Relaxed structures from a DFT study of cyclo[C(CHCH3)CHCHCHCH] adsorbed on Al/Co-terminated CoAl(110)

They can include metastable forms and reference structures, such as a clean host or a free molecule. Learned potentials proposed many of the starting structures, and made any amorphous part.

A slab (Al32C7Co32H8), relaxed in rev-vdW-DF2 with the first 32 atoms held:
79
Lattice="9.8332 0 0 -3.2777 9.2708 0 0 0 22.5" pbc="T T F"
Al 0 0 6
Co 2.458 0 6
Al 4.917 0 6
Co 7.375 0 6
Co -0.819 2.318 6
Al 1.639 2.318 6
Co 4.097 2.318 6
Al 6.555 2.318 6
Al -1.639 4.635 6
Co 0.819 4.635 6
Al 3.278 4.635 6
Co 5.736 4.635 6
Co -2.458 6.953 6
Al 0 6.953 6
Co 2.458 6.953 6
Al 4.917 6.953 6
Co 0.819 1.159 8.007
Al 3.278 1.159 8.007
Co 5.736 1.159 8.007
Al 8.194 1.159 8.007
Al 0 3.477 8.007
Co 2.458 3.477 8.007
Al 4.917 3.477 8.007
Co 7.375 3.477 8.007
Co -0.819 5.794 8.007
Al 1.639 5.794 8.007
Co 4.097 5.794 8.007
Al 6.555 5.794 8.007
Al -1.639 8.112 8.007
Co 0.819 8.112 8.007
Al 3.278 8.112 8.007
Co 5.736 8.112 8.007
Co 2.44 0.012 10.013
Co -0.8 2.31 10.027
Co 4.079 2.329 10.008
Al 6.554 2.312 9.986
Co 0.834 4.62 10.027
Al 3.278 4.636 10.049
Co 5.731 4.641 9.978
Al 8.188 4.644 10.008
Co 2.468 6.947 9.988
Al 0.004 6.955 9.992
Al 4.918 6.954 10.003
Co 7.369 6.959 9.981
Al 1.651 9.261 10.01
Co 4.107 9.264 9.987
Al 0.002 0.003 10.055
Al 1.636 2.318 10.068
Co 5.764 1.175 11.918
Co 7.338 3.448 11.897
Co -0.805 5.837 11.911
Co 4.134 5.837 11.945
Co 0.812 8.081 11.922
Al 3.343 1.114 12.037
Co 5.708 8.065 11.95
Al 8.194 1.139 12.089
Co 0.846 1.187 12.135
Co 2.452 3.447 12.111
Al -0.079 3.537 12.111
Al 4.925 3.494 12.067
Al 1.657 5.801 12.091
Al 6.581 5.779 12.117
Al -1.654 8.1 12.082
Al 3.256 8.127 12.151
C 2.731 2.493 13.947
C 1.863 1.263 13.963
C 0.495 1.687 14.132
C 1.869 3.641 14.087
H 2.236 0.344 14.425
H 3.721 2.461 14.412
C 0.502 3.147 14.393
H -0.234 1.039 14.62
H 2.223 4.552 14.575
C -0.526 3.93 14.831
H 7.159 4.04 14.86
H -0.32 5.001 14.942
H 7.792 2.397 15.089
C 7.978 3.456 15.31
H 7.91 3.601 16.404

A slab (Al32C7Co32H8), relaxed in rev-vdW-DF2 with the first 32 atoms held:
79
Lattice="9.8332 0 0 -3.2777 9.2708 0 0 0 22.5" pbc="T T F"
Al 0 0 6
Co 2.458 0 6
Al 4.917 0 6
Co 7.375 0 6
Co -0.819 2.318 6
Al 1.639 2.318 6
Co 4.097 2.318 6
Al 6.555 2.318 6
Al -1.639 4.635 6
Co 0.819 4.635 6
Al 3.278 4.635 6
Co 5.736 4.635 6
Co -2.458 6.953 6
Al 0 6.953 6
Co 2.458 6.953 6
Al 4.917 6.953 6
Co 0.819 1.159 8.007
Al 3.278 1.159 8.007
Co 5.736 1.159 8.007
Al 8.194 1.159 8.007
Al 0 3.477 8.007
Co 2.458 3.477 8.007
Al 4.917 3.477 8.007
Co 7.375 3.477 8.007
Co -0.819 5.794 8.007
Al 1.639 5.794 8.007
Co 4.097 5.794 8.007
Al 6.555 5.794 8.007
Al -1.639 8.112 8.007
Co 0.819 8.112 8.007
Al 3.278 8.112 8.007
Co 5.736 8.112 8.007
Co 2.438 0.006 10.025
Al 4.916 0.004 10
Co -0.804 2.303 10
Al 1.634 2.314 10.04
Co 4.088 2.322 9.988
Al 6.545 2.323 10.005
Co 0.826 4.633 9.983
Al 3.277 4.636 10.011
Co 5.727 4.64 9.985
Al 8.194 4.633 9.992
Al 0.01 6.95 10.008
Co 2.47 6.951 9.989
Al 4.921 6.955 10.042
Co 7.362 6.971 10.017
Co 4.114 9.259 10.01
Al 6.552 9.263 10.082
Co 5.731 1.152 11.929
Co 2.469 3.505 11.941
Co 7.375 3.493 11.917
Co -0.825 5.774 11.912
Co 4.083 5.771 11.946
Co 0.844 8.126 11.919
Al 8.151 1.221 12.044
Co 0.791 1.167 12.118
Al 3.292 1.161 12.084
Al -0.011 3.511 12.072
Al 4.928 3.457 12.129
Al 1.62 5.81 12.123
Al 6.571 5.753 12.057
Al -1.575 8.059 12.116
Al 3.263 8.128 12.089
Co 5.717 8.053 12.194
C -0.139 0.74 13.941
C 6.27 8.546 14.145
C 1.255 1.069 14.179
C 5.01 7.877 14.191
H 8.895 1.393 14.323
H 4.163 8.554 14.389
H 1.58 2.047 14.537
H 3.992 5.989 14.589
C -2.256 8.057 14.584
C -1.37 9.113 14.629
H 5.748 5.912 14.809
H -2.029 7.024 14.84
C 4.869 6.562 14.93
H -0.323 9.043 14.924
H 4.739 6.758 16.01

A slab (Al32C7Co32H8), relaxed in rev-vdW-DF2 with the first 32 atoms held:
79
Lattice="9.8332 0 0 -3.2777 9.2708 0 0 0 22.5" pbc="T T F"
Al 0 0 6
Co 2.458 0 6
Al 4.917 0 6
Co 7.375 0 6
Co -0.819 2.318 6
Al 1.639 2.318 6
Co 4.097 2.318 6
Al 6.555 2.318 6
Al -1.639 4.635 6
Co 0.819 4.635 6
Al 3.278 4.635 6
Co 5.736 4.635 6
Co -2.458 6.953 6
Al 0 6.953 6
Co 2.458 6.953 6
Al 4.917 6.953 6
Co 0.819 1.159 8.007
Al 3.278 1.159 8.007
Co 5.736 1.159 8.007
Al 8.194 1.159 8.007
Al 0 3.477 8.007
Co 2.458 3.477 8.007
Al 4.917 3.477 8.007
Co 7.375 3.477 8.007
Co -0.819 5.794 8.007
Al 1.639 5.794 8.007
Co 4.097 5.794 8.007
Al 6.555 5.794 8.007
Al -1.639 8.112 8.007
Co 0.819 8.112 8.007
Al 3.278 8.112 8.007
Co 5.736 8.112 8.007
Co 2.44 0.014 10.013
Co -0.806 2.303 10.027
Co 4.089 2.321 9.981
Al 6.545 2.322 10.008
Al -1.634 4.64 9.986
Co 0.829 4.629 9.987
Al 3.277 4.634 10.002
Co 5.729 4.639 9.978
Al 0.012 6.945 10.011
Co 2.467 6.947 9.988
Al 4.916 6.954 10.049
Co 7.357 6.967 10.009
Al 1.638 9.267 9.991
Co 4.116 9.262 10.026
Al -0.001 0.003 10.068
Al 1.636 2.316 10.055
Co 5.699 1.132 11.91
Co 2.492 3.519 11.95
Co 7.388 3.522 11.897
Co 4.068 5.747 11.945
Co -0.826 5.764 11.918
Co 0.845 8.13 11.922
Al -1.576 8.066 12.038
Co 0.801 1.126 12.135
Al 3.284 1.178 12.082
Al 8.11 1.214 12.11
Al 0.018 3.484 12.088
Al 4.939 3.459 12.117
Al 6.54 5.782 12.068
Al 3.276 8.094 12.09
Co 5.76 8.13 12.111
Al 1.617 5.81 12.151
C 6.749 8.187 13.948
C 1.067 0.143 13.964
C 0.214 1.294 14.131
C 5.38 8.621 14.086
H 2.058 0.096 14.426
C 8.672 0.805 14.391
H 7.106 7.265 14.417
H 0.583 2.197 14.619
H 4.637 7.987 14.574
C 7.591 1.517 14.824
H 6.648 0.969 14.934
H 6.768 3.505 14.865
H 8.531 3.459 15.069
C 7.599 2.929 15.304
H 7.457 2.944 16.4
